Relaxed crystal structures

Fe2MoO4 (P4122), relaxed in r2SCAN+U:
{"group": "P4_122", "cell": {"a": 6.059, "c": 8.88}, "sites": [["Fe", "4c", 0.2537, 0.2537, 0.375], ["Fe", "4a", 0, 0.2389, 0], ["Mo", "4b", 0.5, 0.2336, 0], ["O", "8d", 0.9979, 0.7614, 0.2697], ["O", "8d", 0.5264, 0.2423, 0.2393]]}

Mn2MoO4 (P4122), relaxed in r2SCAN+U:
{"group": "P4_122", "cell": {"a": 6.207, "c": 8.911}, "sites": [["Mn", "4c", 0.2518, 0.2518, 0.375], ["Mn", "4a", 0, 0.2427, 0], ["Mo", "4b", 0.5, 0.2457, 0], ["O", "8d", 0.9775, 0.7331, 0.2552], ["O", "8d", 0.5202, 0.2664, 0.2365]]}

Zn2Fe3MoO8 (Cm), relaxed in HSE06:
{"group": "Cm", "cell": {"a": 10.386, "b": 6.046, "c": 5.897, "beta": 124.3}, "sites": [["Zn", "2a", 0, 0, 0], ["Zn", "2a", 0.2499, 0, 0.7381], ["Fe", "2a", 0.6211, 0, 0.8434], ["Fe", "4b", 0.3645, 0.2526, 0.3595], ["Mo", "2a", 0.617, 0, 0.379], ["O", "2a", 0.3739, 0, 0.1405], ["O", "2a", 0.3826, 0, 0.6006], ["O", "2a", 0.8546, 0, 0.119], ["O", "2a", 0.8584, 0, 0.591], ["O", "4b", 0.1039, 0.2513, 0.5931], ["O", "4b", 0.1299, 0.272, 0.1337]]}

Li2Fe3MoO6 (Cm), relaxed in r2SCAN+U:
{"group": "Cm", "cell": {"a": 5.213, "b": 9.083, "c": 5.212, "beta": 108.95}, "sites": [["Li", "4b", 0, 0.1637, 0], ["Fe", "2a", 0.0232, 0, 0.5095], ["Fe", "4b", 0.4973, 0.17, 0.5008], ["Mo", "2a", 0.5051, 0, 0.0067], ["O", "2a", 0.2466, 0, 0.2538], ["O", "2a", 0.7389, 0, 0.7323], ["O", "4b", 0.2409, 0.1589, 0.7548], ["O", "4b", 0.2735, 0.3412, 0.2655]]}

Li4Fe3MoO8 (R-3m), relaxed in r2SCAN+U:
{"group": "R-3m", "cell": {"a": 5.952, "c": 14.704}, "sites": [["Mo", "3a", 0, 0, 0], ["Fe", "9d", 0.5, 0, 0.5], ["Li", "3b", 0, 0, 0.5], ["Li", "9e", 0.5, 0, 0], ["O", "6c", 0, 0, 0.2426], ["O", "18h", 0.1611, 0.8389, 0.0879]]}

Li3Fe3MoO8 (R-3m), relaxed in r2SCAN+U:
{"group": "R-3m", "cell": {"a": 5.963, "c": 14.785}, "sites": [["Mo", "3a", 0, 0, 0], ["Fe", "9d", 0.5, 0, 0.5], ["Li", "9e", 0.5, 0, 0], ["O", "6c", 0, 0, 0.2419], ["O", "18h", 0.1529, 0.8471, 0.0848]]}

Li4Fe3MoO8 (R3m), relaxed in HSE06:
{"group": "R3m", "cell": {"a": 5.946, "c": 14.22}, "sites": [["Li", "3a", 0, 0, 0], ["Li", "9b", 0.1659, 0.8341, 0.8294], ["Fe", "9b", 0.1676, 0.8324, 0.3295], ["Mo", "3a", 0, 0, 0.5116], ["O", "3a", 0, 0, 0.2558], ["O", "3a", 0, 0, 0.7398], ["O", "9b", 0.1688, 0.8312, 0.5858], ["O", "9b", 0.1804, 0.8196, 0.0872]]}

Li4Fe3MoO8 (C222), relaxed in r2SCAN+U:
{"group": "C222", "cell": {"a": 5.825, "b": 8.712, "c": 5.823}, "sites": [["Mo", "2a", 0, 0, 0], ["Fe", "2c", 0.5, 0, 0.5], ["Fe", "4k", 0.25, 0.25, 0.7431], ["Li", "2b", 0, 0.5, 0], ["Li", "2d", 0, 0, 0.5], ["Li", "4k", 0.25, 0.25, 0.252], ["O", "4g", 0, 0.2427, 0], ["O", "4h", 0, 0.7386, 0.5], ["O", "8l", 0.758, 0.0171, 0.2432]]}
